Relaxed structures: Sc3Tl2InTe6

In Sc3Tl2InTe6, every Te atom was replaced by S or Se. Each began in the structure of Sc3Tl2InTe6, and the atoms and the lattice relaxed within its symmetry.

Sc3Tl2InTe6 (C2/m), relaxed in LDA (GPAW):
{"group": "C2/m", "cell": {"a": 7.123, "b": 12.348, "c": 8.11, "beta": 107.06}, "sites": [["In", "2c", 0, 0, 0.5], ["Sc", "2b", 0, 0.5, 0], ["Sc", "4g", 0, 0.1675, 0], ["Te", "4i", 0.2344, 0, 0.2118], ["Te", "8j", 0.239, 0.3348, 0.2123], ["Tl", "4h", 0, 0.3337, 0.5]]}

Sc3Tl2InTe6 (C2/m), relaxed in MS0 (VASP):
{"group": "C2/m", "cell": {"a": 7.405, "b": 12.818, "c": 8.315, "beta": 107.25}, "sites": [["In", "2c", 0, 0, 0.5], ["Sc", "2b", 0, 0.5, 0], ["Sc", "4g", 0, 0.1671, 0], ["Te", "4i", 0.2338, 0, 0.2074], ["Te", "8j", 0.2368, 0.3344, 0.2075], ["Tl", "4h", 0, 0.3336, 0.5]]}

Sc3Tl2InTe6 (C2/m), relaxed in r2SCAN+rVV10 (our DFT code):
{"group": "C2/m", "cell": {"a": 7.306, "b": 12.654, "c": 8.365, "beta": 106.93}, "sites": [["In", "2c", 0, 0, 0.5], ["Sc", "2b", 0, 0.5, 0], ["Sc", "4g", 0, 0.1672, 0], ["Te", "4i", 0.2331, 0, 0.2065], ["Te", "8j", 0.2368, 0.3345, 0.2067], ["Tl", "4h", 0, 0.3336, 0.5]]}

Sc3Tl2InTe6 (C2/m), relaxed in HISS (our DFT code):
{"group": "C2/m", "cell": {"a": 7.361, "b": 12.752, "c": 8.428, "beta": 106.93}, "sites": [["In", "2c", 0, 0, 0.5], ["Sc", "2b", 0, 0.5, 0], ["Sc", "4g", 0, 0.1669, 0], ["Te", "4i", 0.2328, 0, 0.2025], ["Te", "8j", 0.2349, 0.334, 0.2025], ["Tl", "4h", 0, 0.3335, 0.5]]}

Sc3Tl2InS6 (C2/m), relaxed in PBEsol (our DFT code):
{"group": "C2/m", "cell": {"a": 6.452, "b": 11.175, "c": 7.646, "beta": 106.33}, "sites": [["In", "2c", 0, 0, 0.5], ["S", "4i", 0.229, 0, 0.1934], ["S", "8j", 0.2321, 0.3344, 0.1934], ["Sc", "2b", 0, 0.5, 0], ["Sc", "4g", 0, 0.1669, 0], ["Tl", "4h", 0, 0.3334, 0.5]]}

Sc3Tl2InS6 (C2/m), relaxed in r2SCAN+rVV10 (our DFT code):
{"group": "C2/m", "cell": {"a": 6.511, "b": 11.277, "c": 7.727, "beta": 106.3}, "sites": [["In", "2c", 0, 0, 0.5], ["S", "4i", 0.2286, 0, 0.1917], ["S", "8j", 0.2314, 0.3343, 0.1915], ["Sc", "2b", 0, 0.5, 0], ["Sc", "4g", 0, 0.1668, 0], ["Tl", "4h", 0, 0.3333, 0.5]]}

Sc3Tl2InSe6 (C2/m), relaxed in PBEsol (our DFT code):
{"group": "C2/m", "cell": {"a": 6.729, "b": 11.655, "c": 7.895, "beta": 106.5}, "sites": [["In", "2c", 0, 0, 0.5], ["Sc", "2b", 0, 0.5, 0], ["Sc", "4g", 0, 0.167, 0], ["Se", "4i", 0.231, 0, 0.1995], ["Se", "8j", 0.2342, 0.3344, 0.1996], ["Tl", "4h", 0, 0.3335, 0.5]]}

Sc3Tl2InSe6 (C2/m), relaxed in LDA (GPAW):
{"group": "C2/m", "cell": {"a": 6.643, "b": 11.507, "c": 7.783, "beta": 106.53}, "sites": [["In", "2c", 0, 0, 0.5], ["Sc", "2b", 0, 0.5, 0], ["Sc", "4g", 0, 0.1671, 0], ["Se", "4i", 0.2316, 0, 0.2014], ["Se", "8j", 0.2349, 0.3344, 0.2016], ["Tl", "4h", 0, 0.3335, 0.5]]}

Sc3Tl2InSe6 (C2/m), relaxed in MS0 (VASP):
{"group": "C2/m", "cell": {"a": 6.909, "b": 11.916, "c": 7.987, "beta": 106.57}, "sites": [["In", "2c", 0, 0, 0.5], ["Sc", "2b", 0, 0.5, 0], ["Sc", "4g", 0, 0.1668, 0], ["Se", "4i", 0.2302, 0, 0.1963], ["Se", "8j", 0.2325, 0.3341, 0.1961], ["Tl", "4h", 0, 0.3333, 0.5]]}

Sc3Tl2InSe6 (C2/m), relaxed in r2SCAN+rVV10 (our DFT code):
{"group": "C2/m", "cell": {"a": 6.791, "b": 11.761, "c": 7.974, "beta": 106.48}, "sites": [["In", "2c", 0, 0, 0.5], ["Sc", "2b", 0, 0.5, 0], ["Sc", "4g", 0, 0.1669, 0], ["Se", "4i", 0.2305, 0, 0.1974], ["Se", "8j", 0.2334, 0.3343, 0.1973], ["Tl", "4h", 0, 0.3334, 0.5]]}

Sc3Tl2InSe6 (C2/m), relaxed in HISS (our DFT code):
{"group": "C2/m", "cell": {"a": 6.838, "b": 11.844, "c": 8.021, "beta": 106.51}, "sites": [["In", "2c", 0, 0, 0.5], ["Sc", "2b", 0, 0.5, 0], ["Sc", "4g", 0, 0.1667, 0], ["Se", "4i", 0.2301, 0, 0.1941], ["Se", "8j", 0.232, 0.334, 0.194], ["Tl", "4h", 0, 0.3334, 0.5]]}
